Relaxed structures: Zn0.1875Cd0.8125Se/Hg0.1875Cd0.3125Mg0.5S0.3125Se0.6875 on InP(001)

Each layer is strained to the substrate's lattice, and an alloy is one quasirandom cell.

Bulk Hg0.1875Cd0.3125Mg0.5S0.3125Se0.6875, strained in its (001) plane (5 Cd, 3 Hg, 8 Mg, 5 S and 11 Se atoms), relaxed in r2SCAN+rVV10:
32
Lattice="8.3226 0 0 0 8.3226 0 0 0 12.0647" pbc="T T T"
Hg 0.052 4.183 0.697
Cd 4.148 4.185 0.708
Mg 4.222 8.319 0.799
Hg 8.279 8.293 0.796
Se 6.255 4.167 2.302
Se 2.14 8.249 2.311
S 6.184 8.318 2.266
Se 2.096 4.214 2.368
Cd 6.301 2.01 3.814
Cd 6.277 6.313 3.837
Cd 2.041 2.057 3.857
Mg 2.022 6.245 3.898
S 0.038 6.338 5.313
S 8.318 2.01 5.366
Se 4.184 2.072 5.398
Se 4.113 6.248 5.362
Mg 4.223 4.167 6.833
Hg 8.318 4.188 6.765
Mg 0.058 8.322 6.774
Mg 4.088 8.318 6.854
S 2.056 0.003 8.238
Se 6.253 8.253 8.2
Se 2.15 4.166 8.342
S 6.197 4.213 8.262
Mg 2.084 1.98 9.698
Cd 6.206 2.106 9.698
Mg 6.191 6.185 9.708
Mg 2.084 6.351 9.708
Se 8.3 6.265 11.135
Se 0.035 2.05 11.203
Se 4.149 6.332 11.237
Se 4.097 2.01 11.286

A superlattice of the two layers (29 Cd, 5 Hg, 10 Mg, 8 S, 40 Se and 4 Zn atoms), relaxed in r2SCAN:
96
Lattice="8.3226 0 0 0 8.3226 0 0 0 36.7554" pbc="T T T"
Cd 8.313 4.158 0.649
Zn 8.32 8.301 0.706
Cd 4.164 4.174 0.86
Cd 4.155 8.305 0.912
Se 2.006 4.159 2.341
Se 6.31 4.164 2.349
Se 1.903 8.316 2.265
Se 6.41 8.306 2.259
Cd 6.344 2.046 3.899
Cd 1.975 2.054 3.906
Cd 1.974 6.261 3.912
Cd 6.346 6.264 3.921
Se 4.161 2.072 5.363
Se 4.158 6.247 5.372
Se 8.319 2.079 5.652
Se 0.001 6.241 5.663
Cd 4.161 0.001 6.97
Zn 8.321 0.003 6.99
Cd 4.161 4.158 6.968
Zn 8.321 4.157 6.999
Se 1.972 0.001 8.429
Se 6.35 0.001 8.432
Se 1.968 4.161 8.449
Se 6.354 4.162 8.451
Cd 2.002 2.069 10.05
Cd 6.323 2.07 10.053
Cd 2.002 6.255 10.05
Cd 6.323 6.254 10.054
Se 4.161 2.092 11.542
Se 4.161 6.235 11.545
Se 0.003 1.986 11.766
Se 0.003 6.347 11.769
Cd 4.167 0.004 13.137
Zn 0.005 0.007 13.217
Cd 4.154 4.162 13.157
Cd 0.01 4.165 13.252
Se 2.002 0.007 14.647
Se 6.331 0.01 14.646
Se 2.119 4.163 14.816
Se 6.208 4.158 14.792
Cd 2.108 2.026 16.344
Cd 6.221 2.038 16.336
Cd 2.111 6.305 16.336
Cd 6.219 6.29 16.313
Se 0 2.045 17.906
Se 8.318 6.277 17.885
Se 4.169 1.998 17.986
Se 4.176 6.346 17.971
Hg 0.022 4.168 19.475
Cd 4.17 4.177 19.463
Mg 4.23 0.005 19.574
Hg 8.291 8.314 19.594
S 6.182 0.006 21.04
Se 2.1 4.213 21.107
Se 6.246 4.166 21.092
Se 2.156 8.267 21.08
Cd 6.288 2.01 22.598
Cd 2.043 2.075 22.622
Mg 2.009 6.247 22.625
Cd 6.267 6.323 22.604
S 8.321 2.006 24.125
S 0.043 6.344 24.055
Se 4.089 6.254 24.099
Se 4.174 2.072 24.172
Hg 8.321 4.194 25.5
Mg 0.073 8.316 25.518
Mg 4.224 4.186 25.564
Mg 4.084 8.303 25.599
Se 6.255 8.252 26.919
S 2.064 -0.001 26.976
S 6.193 4.222 26.979
Se 2.158 4.169 27.062
Mg 2.102 1.991 28.407
Cd 6.192 2.113 28.406
Mg 6.21 6.187 28.415
Mg 2.112 6.339 28.423
Se 8.319 6.257 29.816
Se 0.039 2.062 29.879
Se 4.168 6.312 29.942
Se 4.093 2.016 30.003
Hg 0.059 4.183 31.445
Cd 4.125 4.184 31.508
Mg 4.234 8.305 31.541
Hg 8.279 8.299 31.513
Se 2.138 8.245 33.019
S 6.194 8.31 32.986
Se 6.268 4.159 33.054
Se 2.063 4.221 33.162
Cd 6.32 1.989 34.541
Cd 2.004 2.018 34.596
Mg 1.976 6.295 34.637
Cd 6.301 6.317 34.564
Se 4.109 6.257 36.021
S 8.305 1.924 36.132
Se 4.18 2.061 36.068
S 0.021 6.377 36.094
